Relaxed structures: R-3m KPrS2(10-11) on R-3m Bi2Te2Se(0001)

4 cells of KPrS2(10-11) on 8 of Bi2Te2Se(0001), with [1-210] along [1-210]; the film is strained by +2.4% and +0.8% in the plane and −1.1% along its normal. The learned potential PET-MAD placed the film on the substrate, for up to three pairs of terminations. DFT then relaxed up to 6 Å on each side of the interface, with the rest of the substrate held and the rest of the film rigid, and the same atoms of each slab alone.

The interface (48 Bi, 24 K, 24 Pr, 48 S, 24 Se and 48 Te atoms), relaxed in r2SCAN+rVV10:
216
Lattice="-8.6126 0 0 4.3063 -14.9175 0 0 0 64.8" pbc="T T F"
Te -4.298 -14.913 6.696
Te 0.008 -14.913 6.696
Te -2.145 -11.183 6.696
Te 2.162 -11.183 6.696
Te -4.298 -7.454 6.696
Te 0.008 -7.454 6.696
Te -6.451 -3.725 6.696
Te -2.145 -3.725 6.696
Bi -2.147 -13.669 8.451
Bi 2.159 -13.669 8.451
Bi -4.3 -9.94 8.451
Bi 0.006 -9.94 8.451
Bi -6.453 -6.211 8.451
Bi -2.147 -6.211 8.451
Bi -4.3 -2.481 8.451
Bi 0.006 -2.481 8.451
Se -4.302 -12.428 10.302
Se 0.005 -12.428 10.302
Se -2.149 -8.699 10.302
Se 2.158 -8.699 10.302
Se -4.302 -4.969 10.302
Se 0.005 -4.969 10.302
Se -6.455 -1.24 10.302
Se -2.148 -1.24 10.302
Bi -2.153 -11.188 12.139
Bi 2.153 -11.188 12.139
Bi -4.306 -7.459 12.139
Bi 0 -7.459 12.139
Bi -6.46 -3.729 12.139
Bi -2.153 -3.729 12.139
Bi -4.306 0 12.139
Bi 0 0 12.139
Te -2.153 -13.674 13.898
Te 2.153 -13.674 13.898
Te -4.306 -9.945 13.898
Te 0 -9.945 13.898
Te -6.459 -6.216 13.898
Te -2.153 -6.216 13.898
Te -4.306 -2.486 13.898
Te 0 -2.486 13.898
Te -4.306 -12.431 17.002
Te 0 -12.431 17.002
Te -2.153 -8.702 17.002
Te 2.153 -8.702 17.002
Te -4.306 -4.973 17.002
Te 0 -4.973 17.002
Te -6.46 -1.243 17.002
Te -2.153 -1.243 17.002
Bi -2.153 -11.188 18.761
Bi 2.153 -11.188 18.761
Bi -4.306 -7.459 18.761
Bi 0 -7.459 18.761
Bi -6.46 -3.729 18.761
Bi -2.153 -3.729 18.761
Bi -4.306 0 18.761
Bi 0 0 18.761
Se -2.153 -13.674 20.607
Se 2.153 -13.674 20.607
Se -4.306 -9.945 20.607
Se 0 -9.945 20.607
Se -6.459 -6.216 20.607
Se -2.153 -6.216 20.607
Se -4.306 -2.486 20.607
Se 0 -2.486 20.607
Bi -4.306 -12.431 22.454
Bi 0 -12.431 22.454
Bi -2.153 -8.702 22.454
Bi 2.153 -8.702 22.454
Bi -4.306 -4.973 22.454
Bi 0 -4.973 22.454
Bi -6.46 -1.243 22.454
Bi -2.153 -1.243 22.454
Te -2.153 -11.188 24.212
Te 2.153 -11.188 24.212
Te -4.306 -7.459 24.212
Te 0 -7.459 24.212
Te -6.46 -3.729 24.212
Te -2.153 -3.729 24.212
Te -4.306 0 24.212
Te 0 0 24.212
Te -2.153 -13.674 27.317
Te 2.153 -13.674 27.317
Te -4.306 -9.945 27.317
Te 0 -9.945 27.317
Te -6.459 -6.216 27.317
Te -2.153 -6.216 27.317
Te -4.306 -2.486 27.317
Te 0 -2.486 27.317
Bi -4.306 -12.431 29.076
Bi 0 -12.431 29.076
Bi -2.153 -8.702 29.076
Bi 2.153 -8.702 29.076
Bi -4.306 -4.973 29.076
Bi 0 -4.973 29.076
Bi -6.46 -1.243 29.076
Bi -2.153 -1.243 29.076
Se -0.008 -14.886 30.949
Se -2.149 -11.197 30.878
Se 2.135 -11.215 30.904
Se -4.286 -7.433 30.942
Se -2.156 -3.767 30.893
Se -6.443 -3.722 30.881
Se -4.316 -14.88 30.956
Se -0.003 -7.425 30.956
Bi -2.167 -13.629 32.741
Bi -4.244 -9.953 32.74
Bi -6.472 -6.137 32.73
Bi -0.081 -2.51 32.746
Bi 2.165 -13.67 32.84
Bi 0.015 -9.933 32.763
Bi -2.142 -6.249 32.831
Bi -4.3 -2.461 32.757
Te 2.22 -8.641 34.386
Te -6.527 -1.209 34.401
Te -4.305 -12.401 34.579
Te -0.013 -12.408 34.576
Te -2.156 -8.726 34.575
Te 0.016 -4.955 34.572
Te -4.312 -4.948 34.562
Te -2.148 -1.253 34.577
K 0.935 -9.776 37.138
K -5.028 -2.296 37.105
S 1.151 -14.905 37.649
S -5.411 -7.519 37.671
S -1.005 -7.515 37.667
S -7.38 -0.106 37.693
Pr 3.377 -13.538 38.621
Pr -3.198 -6.108 38.63
Pr -1.009 -13.459 38.675
Pr 1.097 -5.983 38.657
S -3.153 -11.681 39.474
S 1.187 -11.661 39.486
S -5.309 -4.198 39.467
S -1.082 -4.236 39.472
K -5.264 -9.386 40.246
K -1.071 -9.369 40.301
K -7.533 -1.94 40.253
K -3.094 -1.902 40.283
S -0.995 -14.512 41.224
S 3.308 -14.51 41.21
S -3.185 -7.061 41.22
S 1.134 -7.041 41.211
Pr -3.159 -12.755 42.118
Pr 1.154 -12.754 42.124
Pr -5.324 -5.294 42.126
Pr -1.023 -5.295 42.109
S -5.318 -11.041 43.036
S -1.012 -11.041 43.036
S -7.471 -3.582 43.036
S -3.165 -3.582 43.036
K -3.164 -8.773 43.892
K 1.142 -8.773 43.892
K -5.317 -1.314 43.892
K -1.011 -1.314 43.892
S -3.161 -13.962 44.75
S 1.145 -13.962 44.75
S -5.314 -6.503 44.75
S -1.008 -6.503 44.75
Pr -1.01 -12.201 45.672
Pr 3.296 -12.201 45.672
Pr -3.163 -4.742 45.672
Pr 1.143 -4.742 45.672
S -3.165 -10.438 46.59
S 1.141 -10.438 46.59
S -5.318 -2.98 46.59
S -1.012 -2.98 46.59
K -5.317 -8.17 47.446
K -1.011 -8.17 47.446
K -7.47 -0.711 47.446
K -3.164 -0.711 47.446
S -1.008 -13.359 48.303
S 3.299 -13.359 48.303
S -3.161 -5.9 48.303
S 1.146 -5.9 48.303
Pr -3.163 -11.598 49.226
Pr 1.143 -11.598 49.226
Pr -5.317 -4.139 49.226
Pr -1.01 -4.139 49.226
S -5.318 -9.835 50.143
S -1.012 -9.835 50.143
S -7.471 -2.377 50.143
S -3.165 -2.377 50.143
K -3.164 -7.567 51
K 1.142 -7.567 51
K -5.317 -0.108 51
K -1.011 -0.108 51
S -3.161 -12.756 51.857
S 1.146 -12.756 51.857
S -5.314 -5.297 51.857
S -1.008 -5.297 51.857
Pr -5.309 -11.02 52.807
Pr -1.013 -11.039 52.818
Pr -7.473 -3.58 52.818
Pr -3.155 -3.561 52.807
S -3.152 -9.235 53.713
S 1.128 -9.248 53.696
S -5.331 -1.789 53.696
S -0.999 -1.776 53.713
K -3.202 -14.382 54.675
K 1.183 -14.373 54.651
K -5.276 -6.914 54.651
K -1.049 -6.923 54.675
S -1.04 -12.11 55.528
S 3.334 -12.036 55.465
S 1.113 -4.652 55.528
S -3.125 -4.577 55.465
Pr 1.162 -10.287 56.287
Pr -5.298 -2.829 56.287
Pr -3.187 -10.154 56.354
Pr -1.034 -2.695 56.354
S -0.954 -8.798 57.312
S -5.381 -8.719 57.271
S -7.414 -1.339 57.312
S -3.228 -1.26 57.271
K -1.05 -14.109 58.071
K 1.104 -6.65 58.071

The strained slab of R-3m KPrS2(10-11) alone (24 K, 24 Pr and 48 S atoms), relaxed in r2SCAN+rVV10:
96
Lattice="-8.6126 0 0 4.3063 -14.9175 0 0 0 34.56" pbc="T T F"
K 1.178 -9.565 6.666
K -5.282 -2.107 6.666
S 1.089 -14.899 7.467
S -0.946 -7.501 7.497
S -5.37 -7.44 7.467
S -7.406 -0.043 7.497
Pr 3.32 -13.557 8.479
Pr -1.026 -13.438 8.54
Pr -3.139 -6.098 8.479
Pr 1.127 -5.979 8.541
S 1.177 -11.595 9.244
S -5.282 -4.136 9.244
S -3.199 -11.67 9.318
S -1.046 -4.211 9.318
K -1.055 -9.357 10.078
K -5.269 -9.345 10.061
K -7.513 -1.898 10.08
K -3.116 -1.886 10.061
S -0.995 -14.459 11.089
S 3.285 -14.476 11.071
S -3.174 -7.017 11.07
S 1.158 -7 11.088
Pr 1.151 -12.682 11.948
Pr -5.309 -5.223 11.948
Pr -3.167 -12.7 11.955
Pr -1.014 -5.242 11.955
S -5.316 -10.98 12.873
S -1.009 -10.98 12.873
S -7.469 -3.522 12.873
S -3.163 -3.522 12.873
K -3.162 -8.712 13.729
K 1.145 -8.712 13.729
K -5.315 -1.253 13.729
K -1.008 -1.253 13.729
S -3.158 -13.901 14.586
S 1.148 -13.901 14.586
S -5.311 -6.442 14.586
S -1.005 -6.442 14.586
Pr -1.008 -12.14 15.509
Pr 3.299 -12.14 15.509
Pr -3.161 -4.681 15.509
Pr 1.145 -4.681 15.509
S -3.162 -10.377 16.426
S 1.144 -10.377 16.426
S -5.316 -2.919 16.426
S -1.009 -2.919 16.426
K -5.315 -8.109 17.283
K -1.008 -8.109 17.283
K -7.468 -0.65 17.283
K -3.162 -0.65 17.283
S -1.005 -13.298 18.14
S 3.301 -13.298 18.14
S -3.158 -5.839 18.14
S 1.148 -5.839 18.14
Pr -3.161 -11.537 19.062
Pr 1.145 -11.537 19.062
Pr -5.314 -4.078 19.062
Pr -1.008 -4.078 19.062
S -5.316 -9.775 19.98
S -1.009 -9.775 19.98
S -7.469 -2.316 19.98
S -3.163 -2.316 19.98
K -3.162 -7.506 20.837
K 1.145 -7.506 20.837
K -5.315 -0.047 20.837
K -1.008 -0.047 20.837
S -3.158 -12.695 21.694
S 1.148 -12.695 21.694
S -5.311 -5.236 21.694
S -1.005 -5.236 21.694
Pr -5.306 -10.959 22.643
Pr -3.153 -3.5 22.643
Pr -1.011 -10.978 22.654
Pr -7.47 -3.519 22.654
S -3.15 -9.174 23.549
S 1.131 -9.187 23.533
S -5.329 -1.728 23.533
S -0.997 -1.716 23.549
K -3.2 -14.321 24.512
K 1.186 -14.312 24.488
K -5.274 -6.853 24.488
K -1.047 -6.862 24.512
S 3.337 -11.975 25.302
S -3.123 -4.516 25.302
S -1.038 -12.049 25.365
S 1.116 -4.591 25.365
Pr 1.164 -10.227 26.124
Pr -5.295 -2.768 26.124
Pr -3.185 -10.093 26.19
Pr -1.032 -2.635 26.19
S -5.379 -8.658 27.108
S -0.952 -8.737 27.149
S -7.412 -1.278 27.149
S -3.226 -1.199 27.108
K -1.047 -14.048 27.908
K 1.106 -6.59 27.908
